Relaxed point defects in Cu4SiP8 (I41/a)

Each is one defect in a periodic cell, named by the atoms that it adds and removes. Nearby atoms may have rearranged, and its site needn't be the most stable one. Unless it was free, the lattice is the bulk crystal's, which may come from another functional.

P in place of one Si atom (Cu64P129Si15, charge +1), relaxed in r2SCAN:
208
Lattice="12.1835 0 -11.4002 0 -12.1835 -11.4002 0 12.1835 -11.4002" pbc="T T T"
Cu 12.029 -0.6 -32.425
P 11.098 -1.655 -30.615
P 9.41 -1.173 -29.332
P 10.789 1.968 -29.174
P 10.305 0.272 -27.904
P 10.793 -4.124 -27.815
P 7.171 1.653 -27.763
Cu 5.933 -0.594 -27.417
Cu 12.027 -0.594 -26.725
P 8.861 1.169 -26.482
P 11.1 4.441 -26.384
P 7.482 -1.97 -26.337
P 4.214 0.28 -26.239
Cu 9.729 -3.201 -25.992
Cu 9.726 2.892 -25.31
P 7.966 -0.281 -25.06
P 4.701 1.966 -24.959
P 7.483 4.125 -24.961
Si 6.092 -3.046 -24.932
P 11.098 -1.656 -24.912
P 8.863 -4.92 -24.817
Cu 12.02 -6.694 -24.573
Cu 12.032 5.499 -24.572
Cu 6.248 0.591 -23.879
P 9.408 -1.174 -23.631
P 7.177 -4.439 -23.533
P 5.008 -1.652 -23.533
P 10.792 1.966 -23.49
P 10.31 -5.808 -23.393
P 1.874 -0.282 -23.393
P 10.311 6.367 -23.39
Cu 3.631 2.904 -23.152
Cu 8.553 3.192 -23.148
Cu 3.635 -3.192 -22.448
Cu 8.548 -2.898 -22.448
P 10.308 0.277 -22.212
P 10.792 -4.126 -22.108
P 1.393 -1.965 -22.109
P 7.172 1.652 -22.065
P 5.01 4.442 -22.07
P 10.793 8.058 -22.114
P 9.415 -7.271 -21.988
P 2.769 1.179 -21.988
P 9.413 4.919 -21.967
Cu 6.265 -5.504 -21.713
Cu 5.919 -0.586 -21.713
Cu 6.254 6.694 -21.72
Cu 12.027 -0.595 -21.029
P 8.864 1.169 -20.787
P 3.329 4.925 -20.78
P 11.109 -7.772 -20.696
P 1.076 1.683 -20.695
Si 6.095 3.049 -20.668
P 11.102 4.436 -20.687
P 4.709 -4.127 -20.638
P 7.475 -1.964 -20.638
P 7.983 -6.388 -20.532
P 4.201 0.296 -20.533
P 7.97 5.814 -20.541
Cu 9.724 -3.203 -20.289
Cu 2.46 -2.889 -20.289
Cu 9.729 8.982 -20.293
Cu 9.733 -9.303 -19.609
Cu 9.727 2.892 -19.612
Cu 2.452 3.212 -19.609
P 4.218 -5.814 -19.361
P 7.967 -0.277 -19.361
P 4.221 6.375 -19.357
P 7.484 -8.069 -19.256
P 4.7 1.979 -19.257
P 7.484 4.125 -19.264
P 1.085 -4.436 -19.216
Si 6.092 -3.046 -19.231
P 11.099 -1.656 -19.216
Si 6.092 9.137 -19.233
P 8.864 -4.925 -19.112
P 3.32 -1.167 -19.112
P 8.865 7.262 -19.117
Cu 12.038 -6.701 -18.876
Cu 0.145 0.609 -18.879
Cu 12.031 5.501 -18.876
Cu 5.934 -6.691 -18.18
Cu 6.251 0.599 -18.18
Cu 5.938 5.498 -18.178
P 2.774 -4.917 -17.934
P 9.41 -1.175 -17.933
P 2.775 7.265 -17.932
P 7.173 -4.443 -17.834
Si 0.002 -3.045 -17.818
Si 12.182 -3.046 -17.818
P 5.012 -1.648 -17.834
P 10.788 1.963 -17.793
P 1.396 4.123 -17.774
P 7.175 7.745 -17.834
P 10.309 -5.822 -17.698
P 1.875 -0.269 -17.698
P 10.31 6.37 -17.694
Cu 3.63 -9.285 -17.451
Cu 8.555 3.193 -17.451
Cu 8.557 -8.997 -17.447
Cu 3.629 2.904 -17.447
Cu 3.627 -3.185 -16.753
Cu 8.557 -2.906 -16.753
Cu 3.631 8.993 -16.751
Cu 8.552 9.283 -16.751
P 1.872 -6.366 -16.512
P 10.312 0.274 -16.512
P 1.88 5.819 -16.504
P 5.001 -7.75 -16.361
P 10.798 -4.134 -16.416
P 1.387 -1.957 -16.417
P 7.183 1.659 -16.361
Si 0.001 3.046 -16.373
P 5.014 4.438 -16.362
P 9.41 -7.267 -16.267
P 2.774 1.175 -16.267
P 9.407 4.922 -16.273
Cu 6.244 -5.502 -16.017
Cu 5.941 -0.589 -16.017
Cu 6.251 6.687 -16.017
Cu 0.152 -5.5 -15.327
Cu 12.033 -0.592 -15.327
Cu 0.158 6.685 -15.324
P 3.312 -7.258 -15.078
P 8.872 1.166 -15.078
P 3.323 4.922 -15.082
Si 6.091 -9.135 -14.963
P 1.085 1.651 -14.983
Si 6.094 3.044 -14.962
P 11.106 4.44 -15.003
P 4.697 -4.121 -14.938
P 7.488 -1.971 -14.939
P 4.702 8.061 -14.937
P 7.968 -6.37 -14.839
P 4.217 0.279 -14.839
P 7.97 5.812 -14.837
Cu 9.732 -3.202 -14.593
Cu 2.452 -2.891 -14.593
Cu 2.456 9.293 -14.592
Cu 2.44 -8.992 -13.908
Cu 9.744 2.901 -13.911
Cu 2.459 3.2 -13.909
P 4.216 -5.812 -13.663
P 7.969 -0.28 -13.663
P 4.218 6.372 -13.66
P 4.701 1.967 -13.561
P 7.484 4.126 -13.557
P 1.075 -4.437 -13.519
Si 6.093 -3.046 -13.535
P 11.108 -1.655 -13.52
P 1.086 7.747 -13.512
P 8.868 -4.921 -13.416
P 3.316 -1.17 -13.416
P 3.321 11.013 -13.417
Cu 0.153 0.593 -13.172
Cu 5.938 -6.679 -12.482
Cu 6.247 0.587 -12.482
Cu 5.937 5.501 -12.478
P 2.759 -4.933 -12.239
P 9.426 -1.159 -12.239
P 2.776 7.265 -12.23
P 1.371 -8.066 -12.075
P 7.181 -4.429 -12.133
Si -0.001 -3.043 -12.114
P 5.003 -1.662 -12.134
P 10.812 1.975 -12.075
P 1.393 4.125 -12.09
Si 0.002 9.135 -12.115
P 1.874 -0.275 -11.99
Cu 8.559 3.185 -11.752
Cu 3.633 2.899 -11.747
Cu 3.62 -3.205 -11.055
Cu 8.564 -2.886 -11.055
P 1.871 -6.371 -10.787
P 10.314 0.28 -10.788
P 1.877 5.814 -10.812
P 0.001 -9.137 -10.685
P 1.392 -1.966 -10.713
P 7.175 1.65 -10.669
Si 0.001 3.046 -10.686
P 5.012 4.44 -10.665
P 2.772 1.173 -10.566
Cu 5.931 -0.601 -10.32
Cu 0.154 -5.496 -9.623
Cu 0.157 6.686 -9.629
P 8.857 1.167 -9.38
P 3.32 4.922 -9.386
P 1.082 1.655 -9.286
Si 6.09 3.044 -9.268
P 4.7 -4.123 -9.238
P 7.485 -1.969 -9.238
P 4.215 0.278 -9.141
Cu 2.456 -2.89 -8.893
Cu 2.457 3.201 -8.212
P 7.965 -0.283 -7.957
P 4.701 1.967 -7.864
P 1.086 -4.436 -7.814
P 3.32 -1.17 -7.716
Cu 0.153 0.591 -7.476
Cu 6.247 0.594 -6.779
P 5.01 -1.653 -6.434
P 1.396 4.129 -6.393
P 1.873 -0.278 -6.294
P 1.39 -1.967 -5.015
Si 0.001 3.046 -5.001
P 2.777 1.169 -4.874
P 1.079 1.652 -3.603
Cu 0.164 0.604 -1.773

Si in place of one P atom (Cu64P127Si17, charge -1), relaxed in r2SCAN:
208
Lattice="12.1835 0 -11.4002 0 -12.1835 -11.4002 0 12.1835 -11.4002" pbc="T T T"
Cu 12.029 -0.588 -32.427
P 11.097 -1.653 -30.617
P 9.409 -1.169 -29.334
Si 12.182 -3.04 -29.216
P 10.79 1.971 -29.191
P 10.306 0.283 -27.914
P 10.795 -4.125 -27.813
P 7.17 1.66 -27.769
Si 12.182 3.054 -27.789
Cu 5.93 -0.591 -27.42
Cu 12.024 -0.589 -26.73
P 8.86 1.173 -26.49
P 11.095 4.439 -26.388
P 7.482 -1.964 -26.341
P 4.215 0.289 -26.24
Cu 9.731 -3.2 -25.991
Cu 9.723 2.892 -25.309
P 7.967 -0.274 -25.065
P 4.695 1.975 -24.958
P 7.474 4.127 -24.963
Si 6.089 -3.04 -24.937
P 11.101 -1.652 -24.914
P 8.866 -4.921 -24.815
P 3.318 -1.16 -24.815
Cu 12.034 -6.682 -24.565
Cu 12.023 5.503 -24.576
Cu 6.25 0.6 -23.886
P 9.407 -1.168 -23.639
P 7.173 -4.429 -23.539
P 5.008 -1.648 -23.537
P 10.791 1.967 -23.49
Si 12.182 9.144 -23.517
P 10.314 -5.806 -23.39
P 1.873 -0.264 -23.391
P 10.302 6.372 -23.392
Cu 8.547 3.196 -23.152
Cu 3.61 2.919 -23.149
Cu 3.627 -3.187 -22.455
Cu 8.559 -2.894 -22.452
P 10.308 0.276 -22.212
P 10.757 -4.095 -22.133
P 1.39 -1.957 -22.117
P 7.176 1.654 -22.063
Si 12.181 3.049 -22.088
P 10.791 8.06 -22.115
P 9.415 -7.262 -21.971
P 2.77 1.188 -21.965
P 5 4.441 -22.046
P 9.405 4.923 -21.968
Cu 6.251 -5.491 -21.723
Cu 5.93 -0.586 -21.721
Cu 6.234 6.676 -21.728
Cu 12.028 -0.593 -21.028
P 8.867 1.17 -20.787
P 3.311 4.938 -20.769
P 11.094 -7.76 -20.69
P 1.076 1.664 -20.693
Si 6.093 3.051 -20.671
P 11.097 4.439 -20.691
P 4.699 -4.119 -20.642
P 7.478 -1.963 -20.646
P 7.971 -6.369 -20.546
P 4.211 0.291 -20.544
P 7.96 5.816 -20.54
Cu 9.731 -3.196 -20.284
Cu 2.454 -2.885 -20.295
Cu 9.726 8.983 -20.293
Cu 9.722 -9.296 -19.614
Cu 9.727 2.893 -19.608
Cu 2.467 3.199 -19.604
P 4.213 -5.806 -19.364
P 7.971 -0.281 -19.365
P 7.48 -8.056 -19.268
P 4.709 1.969 -19.261
P 7.486 4.124 -19.263
P 4.228 6.359 -19.347
P 1.081 -4.43 -19.216
Si 6.091 -3.039 -19.239
P 11.105 -1.65 -19.208
Si 6.087 9.133 -19.233
P 8.866 -4.92 -19.122
P 3.319 -1.159 -19.123
P 8.864 7.262 -19.116
Cu 12.021 -6.686 -18.883
Cu 0.153 0.602 -18.879
Cu 12.027 5.5 -18.877
Cu 5.93 -6.685 -18.188
Cu 6.255 0.596 -18.187
Cu 5.95 5.503 -18.167
P 2.769 -4.915 -17.935
P 9.411 -1.171 -17.935
P 2.768 7.266 -17.943
P 7.177 -4.436 -17.845
P 5.009 -1.644 -17.843
P 10.795 1.969 -17.789
P 1.388 4.128 -17.796
P 7.182 7.754 -17.829
P 10.309 -5.813 -17.691
P 1.875 -0.263 -17.699
P 10.309 6.371 -17.691
Cu 3.63 -9.278 -17.451
Cu 8.549 -8.986 -17.452
Cu 3.639 2.902 -17.445
Cu 8.554 3.195 -17.449
Cu 3.628 -3.183 -16.768
Cu 8.552 -2.897 -16.755
Cu 3.62 8.993 -16.756
Cu 8.559 9.289 -16.75
P 1.875 -6.363 -16.505
P 10.306 0.28 -16.514
P 1.872 5.817 -16.518
P 5.004 -7.738 -16.366
P 10.789 -4.123 -16.411
P 1.391 -1.95 -16.422
P 7.173 1.656 -16.367
P 5.013 4.443 -16.364
P 9.405 -7.258 -16.268
P 2.771 1.182 -16.268
P 9.412 4.921 -16.268
Cu 6.257 -5.491 -16.032
Cu 5.933 -0.588 -16.022
Cu 6.255 6.694 -16.012
Cu 0.157 -5.493 -15.316
Cu 12.024 -0.587 -15.326
Cu 0.154 6.687 -15.329
P 3.318 -7.252 -15.076
P 8.864 1.173 -15.089
P 3.318 4.928 -15.091
Si 6.083 -9.134 -14.968
P 4.714 -4.114 -14.965
P 1.079 1.662 -14.988
Si 6.091 3.05 -14.967
P 11.101 4.445 -14.983
P 7.484 -1.964 -14.943
P 4.697 8.067 -14.942
P 7.961 -6.37 -14.84
P 4.214 0.286 -14.842
P 7.97 5.813 -14.837
Cu 9.723 -3.203 -14.591
Cu 2.464 -2.86 -14.613
Cu 2.456 9.3 -14.59
Cu 2.445 -8.986 -13.92
Cu 9.729 2.891 -13.911
Cu 2.454 3.208 -13.911
P 4.205 -5.783 -13.668
P 7.968 -0.277 -13.665
P 4.214 6.378 -13.667
P 4.701 1.972 -13.564
P 7.481 4.125 -13.562
P 1.106 -4.403 -13.533
Si 6.089 -3.043 -13.544
P 11.095 -1.654 -13.515
P 1.081 7.752 -13.516
P 8.854 -4.921 -13.415
P 3.324 -1.162 -13.415
Cu 0.154 0.594 -13.175
Cu 5.904 -6.697 -12.486
Cu 6.251 0.595 -12.484
Cu 5.932 5.505 -12.486
P 2.786 -4.924 -12.235
P 9.402 -1.177 -12.234
P 2.772 7.27 -12.236
P 1.387 -8.084 -12.101
P 7.165 -4.436 -12.136
Si 0.007 -3.048 -12.122
P 5.021 -1.64 -12.146
P 10.779 1.954 -12.085
P 1.388 4.132 -12.09
P 1.873 -0.279 -11.99
Cu 3.629 2.903 -11.751
Cu 8.555 3.194 -11.75
Cu 3.661 -3.193 -11.071
Cu 8.544 -2.901 -11.053
Si 1.798 -6.33 -10.787
P 10.299 0.269 -10.809
P 1.874 5.82 -10.812
Si 0.003 -9.135 -10.712
P 1.389 -1.963 -10.709
P 7.172 1.658 -10.669
P 5.007 4.444 -10.67
P 2.772 1.174 -10.572
Cu 5.932 -0.591 -10.318
Cu 0.094 -5.43 -9.607
Cu 0.153 6.688 -9.628
P 8.857 1.165 -9.385
P 3.318 4.928 -9.388
P 1.083 1.661 -9.289
Si 6.09 3.05 -9.271
P 4.694 -4.128 -9.229
P 7.478 -1.971 -9.237
P 4.213 0.283 -9.14
Cu 2.476 -2.9 -8.906
Cu 2.454 3.208 -8.21
P 7.962 -0.282 -7.962
P 4.699 1.973 -7.865
P 1.073 -4.421 -7.814
P 3.319 -1.173 -7.719
Cu 0.156 0.598 -7.476
Cu 6.246 0.596 -6.783
Si 0.007 -3.039 -6.403
P 5.007 -1.653 -6.435
P 1.389 4.133 -6.387
P 1.878 -0.273 -6.294
P 1.389 -1.951 -5.004
Si -0.001 3.052 -4.982
P 2.771 1.178 -4.871
P 1.079 1.649 -3.597
Cu 0.148 0.595 -1.776
